Relaxed crystal structures

SrCaAl2Nb2O10 (Pc), relaxed in r2SCAN:
{"group": "Pc", "cell": {"a": 6.794, "b": 9.037, "c": 7.424, "beta": 114.48}, "sites": [["Ca", "2a", 0.247, 0.8316, 0.205], ["Sr", "2a", 0.7471, 0.6672, 0.7311], ["Al", "2a", 0.2456, 0.8164, 0.7178], ["Al", "2a", 0.7496, 0.6873, 0.2219], ["Nb", "2a", 0.2496, 0.4959, 0.9578], ["Nb", "2a", 0.7459, 0.0032, -0.0216], ["O", "2a", 0.0525, 0.9414, 0.5604], ["O", "2a", 0.1531, 0.2951, 0.3627], ["O", "2a", 0.2483, 0.4272, 0.7173], ["O", "2a", 0.3428, 0.2965, 0.0782], ["O", "2a", 0.44, 0.941, 0.8756], ["O", "2a", 0.9456, 0.5644, 0.3822], ["O", "2a", 0.8513, 0.2023, 0.5832], ["O", "2a", 0.747, 0.0661, 0.2218], ["O", "2a", 0.6441, 0.2032, 0.8584], ["O", "2a", 0.5535, 0.5649, 0.059]]}

Sr2Al2TaNbO10 (P2/c), relaxed in r2SCAN:
{"group": "P2/c", "cell": {"a": 6.874, "b": 9.127, "c": 7.438, "beta": 114.39}, "sites": [["Sr", "2e", 0, 0.3317, 0.25], ["Sr", "2f", 0.5, 0.8311, 0.25], ["Al", "2e", 0, 0.6866, 0.25], ["Al", "2f", 0.5, 0.1858, 0.25], ["Ta", "2a", 0, 0, 0], ["Nb", "2b", 0.5, 0.5, 0], ["O", "2e", 0, 0.0643, 0.25], ["O", "2f", 0.5, 0.5639, 0.25], ["O", "4g", 0.0938, 0.2026, 0.6067], ["O", "4g", 0.1978, 0.4353, 0.9061], ["O", "4g", 0.3021, 0.0641, 0.0939], ["O", "4g", 0.406, 0.2968, 0.3932]]}

AlTiTaO6 (P42nm), relaxed in BEEF-vdW:
{"group": "P4_2nm", "cell": {"a": 4.627, "c": 8.938}, "sites": [["Al", "2a", 0, 0, 0], ["Ti", "2a", 0, 0, 0.3306], ["Ta", "2a", 0, 0, 0.6659], ["O", "4c", 0.2999, 0.2999, -0.0005], ["O", "4c", 0.305, 0.305, 0.3377], ["O", "4c", 0.3084, 0.3084, 0.6629]]}

AlTiNbO6 (Pc), relaxed in BEEF-vdW:
{"group": "Pn", "cell": {"a": 4.649, "b": 4.658, "c": 8.951, "beta": 89.74}, "sites": [["Al", "2a", 0, 0.74, 0], ["Ti", "2a", 0.0046, 0.6979, 0.3305], ["Nb", "2a", 0.9944, 0.7994, 0.6641], ["O", "2a", 0.3, 0.0476, 0.9974], ["O", "2a", 0.7011, 0.4463, 0.0001], ["O", "2a", 0.3104, 0.0605, 0.339], ["O", "2a", 0.6982, 0.4418, 0.3383], ["O", "2a", 0.3116, 0.0659, 0.6613], ["O", "2a", 0.6947, 0.4447, 0.6623]]}

AlTiTaO6 (Pc), relaxed in BEEF-vdW:
{"group": "Pn", "cell": {"a": 4.633, "b": 4.637, "c": 8.949, "beta": 89.93}, "sites": [["Al", "2a", 0, 0.7486, 0], ["Ti", "2a", 0.0043, 0.7153, 0.3308], ["Ta", "2a", 0.997, 0.7795, 0.6656], ["O", "2a", 0.2983, 0.0485, 0.9989], ["O", "2a", 0.6995, 0.4489, 0], ["O", "2a", 0.3061, 0.0561, 0.3382], ["O", "2a", 0.6957, 0.4433, 0.3375], ["O", "2a", 0.3096, 0.0622, 0.6621], ["O", "2a", 0.6931, 0.4439, 0.6627]]}

La5Bi3Al8O24 (R3), relaxed in r2SCAN:
{"group": "R3", "cell": {"a": 10.74, "c": 13.131}, "sites": [["Bi", "9b", 0.4939, 0.9948, 0.026], ["La", "3a", 0, 0, 0.0067], ["La", "3a", 0, 0, 0.5101], ["La", "9b", 0.5034, 0.0041, 0.5088], ["Al", "3a", 0, 0, 0.2557], ["Al", "9b", 0.4995, 0.999, 0.2589], ["Al", "3a", 0, 0, 0.7543], ["Al", "9b", 0.4996, 0.9985, 0.7562], ["O", "9b", 0.7323, 1.0002, 0.005], ["O", "9b", 0.2302, 0.9989, 0.0036], ["O", "9b", 0.7273, 0.5, 0.005], ["O", "9b", 0.2286, 0.5005, 0.0056], ["O", "9b", 0.006, 0.7712, 0.4994], ["O", "9b", 0.5009, 0.7695, 0.5039], ["O", "9b", 0.0064, 0.2716, 0.4987], ["O", "9b", 0.5013, 0.2671, 0.5031]]}

CaAlNbO5 (Cc), relaxed in PBE0:
{"group": "Cc", "cell": {"a": 6.738, "b": 8.923, "c": 7.396, "beta": 114.85}, "sites": [["Ca", "4a", 0, 0.3317, 0.257], ["Al", "4a", 0.0006, 0.684, 0.2496], ["Nb", "4a", 0.0011, 0.0036, 0.0109], ["O", "4a", 0.0026, 0.073, 0.2514], ["O", "4a", 0.1026, 0.2042, 0.6115], ["O", "4a", 0.8991, 0.204, 0.8882], ["O", "4a", 0.195, 0.4418, 0.9093], ["O", "4a", 0.8087, 0.443, 0.5892]]}
